Relaxed surfaces of Al2GeO5 (Pnnm)

Miller indices refer to the conventional cell with roughly a = 8.0 Å, b = 8.1 Å, c = 5.7 Å. A slab's termination, or an adsorbate's site, needn't be the most stable one. Unless it was free, the lattice is the bulk crystal's, which may come from another functional.

A (101) slab (24 Al, 12 Ge and 60 O atoms), relaxed in r2SCAN:
96
Lattice="8.049 0 0 0 9.7479 0 0 0 27.5577" pbc="T T F"
O 1.047 4.129 6.913
O 2.978 9.003 6.913
O 0.887 1.389 7.158
O 3.137 6.263 7.158
Ge 1.845 0.142 7.84
Ge 2.179 5.016 7.84
Al 0.356 2.858 7.913
Al 3.669 7.732 7.913
O 3.427 3.82 8.391
O 0.598 8.694 8.391
O 6.971 3.692 8.711
O 5.103 8.566 8.711
Al 5.206 4.085 8.786
Al 6.867 8.959 8.786
O 6.941 0.904 9.106
O 5.132 5.778 9.106
O 2.906 0.74 9.227
O 1.118 5.613 9.227
O 1.228 2.956 9.503
O 2.797 7.83 9.503
Al 2.957 2.474 9.722
Al 1.068 7.348 9.722
O 4.818 2.737 9.843
O 7.256 7.611 9.843
Al 0.138 4.199 10.237
Al 3.886 9.073 10.237
Ge 6.085 1.67 10.378
Ge 5.988 6.544 10.378
O 5.055 0.465 11.145
O 7.018 5.339 11.145
O 7.138 2.595 11.391
O 4.936 7.469 11.391
O 3.001 2.324 11.565
O 1.023 7.198 11.565
O 1.142 4.518 11.797
O 2.882 9.392 11.797
Al 4.002 0.896 12.67
Ge 2.047 3.286 12.655
Al 0.023 5.77 12.67
Ge 1.978 8.159 12.655
Al 6.954 2.545 13.187
Al 5.119 7.419 13.187
O 5.142 2.172 13.424
O 0.786 2.377 13.4
O 6.932 7.046 13.424
O 3.238 7.251 13.4
O 7.075 4.293 13.662
O 4.999 9.167 13.662
O 3.05 3.998 13.896
O 0.974 8.872 13.896
O 2.907 1.245 14.133
O 1.117 6.119 14.133
O 7.263 1.04 14.158
O 4.811 5.913 14.158
Al 1.095 0.872 14.371
Al 2.93 5.746 14.371
Ge 6.002 0.131 14.903
Al 4.047 2.521 14.888
Ge 6.071 5.005 14.903
Al 8.026 7.395 14.888
O 5.167 3.772 15.761
O 6.907 8.646 15.761
O 5.048 1.093 15.992
O 7.026 5.967 15.992
O 0.911 0.821 16.167
O 3.113 5.695 16.167
O 2.994 2.952 16.413
O 1.031 7.825 16.413
Ge 1.964 1.746 17.18
Ge 2.061 6.62 17.18
Al 4.163 4.092 17.321
Al 7.911 8.965 17.321
O 3.231 0.68 17.714
O 0.793 5.554 17.714
Al 5.092 0.943 17.836
Al 6.981 5.817 17.836
O 6.821 0.46 18.054
O 5.252 5.334 18.054
O 5.143 2.677 18.331
O 6.931 7.551 18.331
O 1.108 2.513 18.452
O 2.917 7.386 18.452
Al 1.182 4.205 18.771
O 2.946 4.598 18.847
Al 2.843 9.079 18.771
O 1.078 9.472 18.847
O 7.451 4.47 19.167
O 4.622 9.344 19.167
Al 7.693 0.558 19.645
Al 4.38 5.432 19.645
Ge 6.204 3.274 19.718
Ge 5.87 8.148 19.718
O 7.162 2.028 20.4
O 4.912 6.902 20.4
O 5.071 4.162 20.645
O 7.002 9.036 20.645

A (121) slab (32 Al, 16 Ge and 80 O atoms), relaxed in r2SCAN:
128
Lattice="9.7479 0 0 -3.1657 12.2387 0 0 0 28.1872" pbc="T T F"
O 3.638 11.367 7.121
O 0.716 11.984 7.055
Al 5.473 0.13 7.374
O 1.59 0.654 8.173
O 5.844 10.261 8.39
O 8.503 0.922 8.486
O 5.92 1.354 8.48
Ge 4.675 11.5 8.519
Ge -0.282 11.781 8.47
Al 0.325 1.628 8.739
O -0.865 10.189 8.659
O 6.223 3.953 8.848
O -0.738 3.236 8.877
O 5.17 7.077 8.899
Al 7.287 2.504 8.978
Al 5.647 8.702 9.106
O 0.865 12.048 9.904
O 1.171 2.344 10.106
Ge 5.054 4.052 10.106
Al -0.907 9.251 10.086
O 3.76 11.582 10.062
Al 5.534 0.953 10.264
O 4.218 2.453 10.322
Ge 0.153 3.863 10.323
O 1.114 5.24 10.323
O 0.341 8.061 10.251
O 7.137 8.664 10.255
O 4.308 8.895 10.309
O 3.775 5.232 10.397
Al 4.209 7.026 10.375
O 6.971 2.083 10.688
Al 2.647 2.211 11.086
Al 3.901 10.292 11.364
O 2.695 7.125 11.5
O 5.907 4.27 11.623
Ge 1.41 8.346 11.565
O 2.111 9.992 11.61
O -0.596 10.171 11.56
Al 2.319 5.306 11.709
O -0.711 3.667 11.824
O 5.542 6.907 11.775
Al 0.706 11.428 11.788
O 2.511 0.652 11.902
Ge 6.434 8.403 11.863
O 5.181 0.506 12.03
Al 7.314 3.233 12.098
O 2.173 3.505 12.133
O 5.43 9.708 12.351
O 4.152 11.398 12.857
Al 5.683 5.588 13.014
O -2.083 8.368 13.084
O 1.154 5.467 13.201
O 0.632 8.262 13.169
O 3.967 5.193 13.28
Al -0.776 9.721 13.325
Ge 1.535 0.481 13.363
Ge 6.366 0.513 13.35
O 7.367 1.952 13.377
Al 0.869 3.648 13.426
O -2.368 11.154 13.41
O 0.373 1.795 13.479
O 7.117 4.582 13.455
O 0.403 11.097 13.642
Al 5.641 10.835 13.856
Al 0.816 6.866 14.332
O 6.053 6.604 14.545
O 2.506 0.881 14.732
O -0.498 3.668 14.708
Al 8.753 1.815 14.761
O 2.255 3.511 14.81
Ge 3.256 4.95 14.837
Ge 8.087 4.982 14.825
O -0.923 6.548 14.777
O 5.656 0.27 14.907
Al 7.233 7.981 14.862
O 5.825 9.44 15.019
O 5.303 12.235 14.986
O -1.208 9.334 15.104
Al 0.773 12.114 15.174
O 2.305 6.304 15.33
O 1.027 7.993 15.836
O 7.449 1.958 16.054
Al 2.309 2.23 16.089
O 4.442 4.957 16.157
O 7.112 4.811 16.285
Ge 0.023 9.299 16.324
O 0.586 1.796 16.363
Al 5.75 6.273 16.399
O 0.915 10.795 16.413
Al 7.303 0.157 16.478
O 3.715 1.193 16.564
O 7.052 7.53 16.627
O 4.345 7.71 16.578
Ge 5.046 9.356 16.623
O 3.761 10.577 16.687
Al 2.556 7.409 16.824
Al 6.975 3.252 17.102
O 2.652 3.38 17.499
O 5.847 0.231 17.79
Al 2.248 10.676 17.812
O 8.509 0.223 17.864
Ge -0.278 1.6 17.864
O 5.404 3.01 17.865
Al 4.088 4.51 17.923
O 2.149 8.806 17.878
O -0.68 9.038 17.932
O 6.115 9.64 17.936
Ge 4.568 1.411 18.081
O 8.451 3.119 18.082
O 2.697 6.119 18.125
Al 7.364 8.45 18.101
O 5.592 5.654 18.283
Al 0.809 9 19.082
Al 2.336 2.959 19.209
O 3.399 1.51 19.339
O 0.612 2.227 19.31
O 1.286 10.625 19.289
Al -0.45 3.835 19.448
O 7.322 7.512 19.528
O 3.702 4.109 19.707
O 1.12 4.541 19.701
Ge 6.739 5.921 19.717
Ge 1.782 6.202 19.668
O 0.613 7.44 19.797
O 8.032 4.809 20.014
Al 4.15 5.333 20.813
O 5.74 5.718 21.132
O 2.819 6.335 21.066

A (111) slab (24 Al, 12 Ge and 60 O atoms), relaxed in r2SCAN:
96
Lattice="9.7479 0 0 3.2911 9.2756 0 0 0 25.8476" pbc="T T F"
O 7.042 1.741 7.369
O 3.982 2.172 7.403
O 0.937 2.295 7.398
Al 5.605 2.627 7.369
O 5.89 6.654 7.577
O 8.506 6.605 7.712
Al 10.43 3.879 8.149
O 6.023 4.084 8.135
Al 7.199 5.542 8.163
Al 0.807 0.858 8.343
O 8.669 3.926 8.308
O 10.714 8.442 8.547
O 10.826 5.597 8.647
O 3.72 8.381 8.564
Ge 7.906 2.39 8.753
Ge 9.76 7.052 8.796
Ge 3.208 2.379 8.943
Ge 4.867 7.043 8.88
O 2.099 3.671 9.208
O 2.325 0.91 9.339
O 9.092 1.207 9.283
O 4.135 5.531 9.483
Al 11.936 8.712 9.832
O 6.955 5.496 9.944
Al 5.656 4.225 10.008
Al 2.422 5.386 9.995
O 4.402 2.811 10.141
O 7.003 2.68 10.236
O 5.744 7.692 10.256
O 9.101 7.161 10.479
O 11.795 7.033 10.618
Al 7.339 6.972 10.927
Al 2.346 0.13 11.017
O 7.569 0.034 11.223
O 3.869 9.201 11.311
O 2.565 4.435 11.57
O 7.232 8.733 11.556
Al 7.219 1.754 11.827
O 5.267 4.368 11.808
Al 10.497 7.581 11.839
Al 3.991 2.99 11.999
O 2.731 1.61 12.055
O 5.497 1.667 12.399
O 7.37 6.253 12.594
O 7.573 3.395 12.739
O 10.099 5.926 12.665
Ge 9.544 0.036 12.861
Ge 4.802 0.139 12.896
Ge 11.277 4.667 12.951
Ge 6.535 4.769 12.986
O 8.506 1.411 13.108
O 9.272 8.155 13.182
O 12 7.828 13.254
O 10.583 3.138 13.449
Al 2.341 1.815 13.849
O 3.6 3.195 13.792
O 1.064 0.438 14.04
Al 8.861 3.051 14.02
Al 8.873 6.5 14.008
O 3.766 0.371 14.278
O 2.39 5.348 14.291
O 5.753 4.88 14.536
O 8.51 4.771 14.625
Al 3.985 4.676 14.83
Al 12.031 7.109 14.92
O 7.576 7.048 15.229
O 10.27 6.92 15.369
O 9.076 2.125 15.611
O 3.878 6.389 15.592
O 1.93 1.994 15.707
Al 0.675 0.58 15.839
O 12.415 8.585 15.903
Al 7.201 8.695 15.853
Al 7.434 5.369 16.015
O 5.487 8.55 16.364
O 4.006 3.895 16.508
O 4.233 1.134 16.64
O 6.987 3.599 16.565
Ge 3.123 2.426 16.905
Ge 4.756 7.038 16.967
Ge 8.173 2.415 17.094
Ge 9.61 7.029 17.052
O 8.544 8.484 17.201
O 8.656 5.639 17.3
O 5.902 5.7 17.284
O 7.41 0.88 17.54
Al 5.524 3.947 17.504
O 0.308 0.722 17.712
Al 5.649 0.926 17.699
Al 12.171 8.539 17.685
O 10.864 7.476 18.136
O 3.732 7.427 18.271
O 5.394 2.51 18.449
O 2.35 2.633 18.445
Al 10.474 2.178 18.479
O 9.037 3.065 18.479

A (211) slab (32 Al, 16 Ge and 80 O atoms), relaxed in r2SCAN with the first 54 atoms held:
128
Lattice="9.8421 0 0 3.323 12.1969 0 0 0 27.0114" pbc="T T F"
O 2.41 1.759 11.149
Ge 9.869 4.055 11.213
O 5.847 0.248 11.307
Al 4.115 1.021 11.267
Ge 4.948 4.015 11.26
Al 5.777 7.12 11.267
O 3.993 12.153 11.371
O 8.232 4.594 11.486
Al 2.601 6.036 11.684
O 3.31 4.368 11.751
O 4.071 7.117 12.014
O 5.898 8.833 11.985
O 6.658 11.582 12.248
Al 7.368 9.913 12.315
O 11.58 11.356 12.512
O 5.976 3.797 12.627
Al 2.531 2.732 12.732
O 10.641 3.504 12.691
Al 4.192 8.83 12.732
Ge 5.021 11.935 12.738
O 4.236 1.994 12.85
Ge 9.942 11.895 12.785
O 6.609 6.345 12.986
Al 7.522 4.785 13.145
O 8.914 10.577 13.211
O 1.688 6.119 13.25
O 2.46 8.909 13.501
O 4.249 10.559 13.51
O 1.698 1.152 13.761
O 7.638 8.891 13.8
Al 5.707 2.486 13.866
O 6.619 0.926 14.026
O 8.992 5.277 14.162
Ge 6.61 7.573 14.226
O 2.588 3.767 14.32
Al 10.698 4.539 14.28
Ge 11.531 7.533 14.273
Al 12.359 10.638 14.28
O 7.252 3.474 14.384
O 4.972 8.112 14.499
Al 9.183 9.555 14.697
O 9.893 7.886 14.764
O 9.157 0.155 14.998
O 10.654 10.635 15.027
Al 0.786 1.235 15.327
O 9.918 2.903 15.261
O 4.997 2.677 15.525
O 2.717 7.315 15.64
Al 7.452 0.151 15.745
Al 9.113 6.25 15.745
O 7.381 7.023 15.704
Ge 3.359 3.216 15.798
Ge 8.28 3.256 15.751
O 10.819 5.513 15.862
O 6.878 11.773 6.926
O 11.589 11.346 7.158
O 8.878 2.156 7.407
O 4.61 2.218 7.629
Al 7.657 10.416 7.557
Ge 8.411 0.596 8.045
Ge 3.513 0.927 8.054
O 7.191 8.868 8.087
O 9.263 10.538 8.142
O 2.572 8.976 8.305
Al 11.056 10.063 8.289
O 1.911 1.327 8.497
Al 8.888 3.446 8.539
O 6.801 0.911 8.84
Al 5.9 2.428 8.778
O 7.155 3.732 8.924
O 9.192 5.203 8.925
O 9.762 7.982 9.077
O 9.432 0.247 9.44
O 4.232 0.128 9.54
Al 10.499 6.486 9.5
Ge 8.122 8.475 9.513
O 5.052 7.742 9.628
Ge 3.459 8.338 9.659
Al 9.288 11.569 9.708
Al 7.467 5.273 9.889
O 10.89 10.742 9.947
Al 1.061 1.197 10.029
O 9.858 2.818 9.978
O 2.364 6.91 10
O 4.975 2.572 10.301
O 7.502 7.023 10.336
O 5.754 5.36 10.505
O 8.212 9.793 10.675
O 10.765 5.478 10.925
Al 12.379 11.15 10.855
O 3.338 9.535 11.009
O 3.371 9.933 16.003
O 2.464 1.793 16.087
Al 4.173 8.318 16.157
O 8.339 9.675 16.336
O 7.474 1.911 16.507
O 5.727 0.248 16.676
O 8.254 4.699 16.71
O 1.022 0.361 17.012
O 3.37 4.453 17.034
Al 2.325 6.074 16.982
Al 5.762 1.998 17.122
O 5.662 8.726 17.064
Al 7.263 7.899 17.303
Ge 3.251 11.13 17.352
O 11.5 11.726 17.384
Al 2.729 0.785 17.511
O 8.997 7.143 17.471
Ge 8.43 10.993 17.498
O 3.797 7.024 17.571
O 6.79 11.486 17.935
O 4.036 2.068 18.087
O 6.074 3.539 18.087
Al 7.328 4.843 18.233
O 6.428 6.36 18.172
Al 4.34 3.825 18.473
O 11.318 5.944 18.515
Al 5.496 9.405 18.722
O 4.137 10.492 18.707
O 7.288 8.93 18.87
O 9.36 10.6 18.925
Ge 9.716 6.344 18.958
Ge 4.817 6.676 18.967
O 8.619 5.053 19.382
Al 8.895 9.052 19.454
O 4.35 5.115 19.604
O 4.962 8.122 19.853
O 9.674 7.695 20.085

A (111) slab (24 Al, 12 Ge and 60 O atoms), relaxed in r2SCAN:
96
Lattice="9.7479 0 0 3.2911 9.2756 0 0 0 25.9935" pbc="T T F"
O 4.289 4.47 7.322
O 10.5 3.919 7.393
O 9.157 8.911 7.619
O 11.793 8.915 7.881
Al 9.38 2.802 7.96
O 7.767 3.362 8.081
Al 4.189 6.048 8.065
O 9.647 6.23 8.345
Al 10.45 7.843 8.262
Al 4.016 3.219 8.444
O 2.474 6.214 8.4
O 3.672 1.43 8.644
O 0.629 1.506 8.616
O 5.9 6.001 8.647
Ge 11.044 4.951 8.708
O 4.448 7.813 8.722
Ge 4.896 0.135 8.926
Ge 6.759 4.495 8.949
Ge 3.299 9.154 9.028
O 2.524 3.555 9.315
O 5.474 3.405 9.53
O 7.527 7.926 9.626
Al 5.819 7.686 9.95
Al 2.235 1.853 9.957
Al 9.05 6.461 10.093
O 10.259 7.85 10.085
O 5.865 0.864 10.198
O 7.722 5.112 10.266
O 10.334 4.99 10.376
O 1.95 0.094 10.529
O 9.069 0.209 10.635
Al 7.302 0.028 11.063
Al 5.619 2.475 11.098
O 3.839 2.168 11.345
O 1.06 2.327 11.275
O 5.721 6.656 11.426
O 7.108 1.706 11.847
Al 0.746 0.621 11.925
Al 10.514 4.048 11.896
O 8.538 6.67 11.903
Al 7.333 5.212 12.063
O 6.019 3.896 12.178
O 8.78 3.916 12.486
O 3.644 8.226 12.708
O 10.665 8.539 12.731
Ge 3.113 2.329 12.926
O 10.809 5.665 12.894
Ge 4.832 6.961 12.897
Ge 8.082 2.427 13.096
O 2.104 3.723 13.1
Ge 9.801 7.058 13.068
O 2.249 0.848 13.262
O 9.27 1.162 13.286
O 4.133 5.472 13.508
O 6.895 5.491 13.815
Al 5.58 4.175 13.93
O 4.375 2.717 14.09
Al 2.4 5.34 14.098
O 5.805 7.682 14.147
Al 12.167 8.766 14.069
O 7.192 2.732 14.567
O 9.075 7.219 14.649
O 11.854 7.06 14.719
Al 2.32 0.083 14.93
Al 7.295 6.913 14.895
O 3.844 9.178 15.358
O 7.672 0.017 15.464
O 2.579 4.397 15.618
O 5.191 4.275 15.727
O 7.049 8.524 15.796
O 2.654 1.537 15.909
Al 3.863 2.926 15.9
Al 7.095 1.702 16.044
Al 10.678 7.534 16.037
O 5.386 1.462 16.367
O 7.44 5.982 16.463
O 10.39 5.832 16.678
Ge 9.615 0.233 16.966
Ge 6.155 4.892 17.045
Ge 8.017 9.253 17.068
O 8.466 1.575 17.271
O 7.014 3.387 17.346
Ge 1.869 4.436 17.285
O 9.241 7.958 17.349
O 12.285 7.881 17.378
Al 8.898 6.168 17.55
O 3.266 3.157 17.648
O 10.44 3.174 17.593
Al 2.463 1.545 17.731
Al 8.724 3.339 17.928
O 5.147 6.025 17.913
Al 3.533 6.585 18.033
O 1.121 0.473 18.113
O 3.757 0.477 18.374
O 2.413 5.468 18.6
O 8.624 4.917 18.672
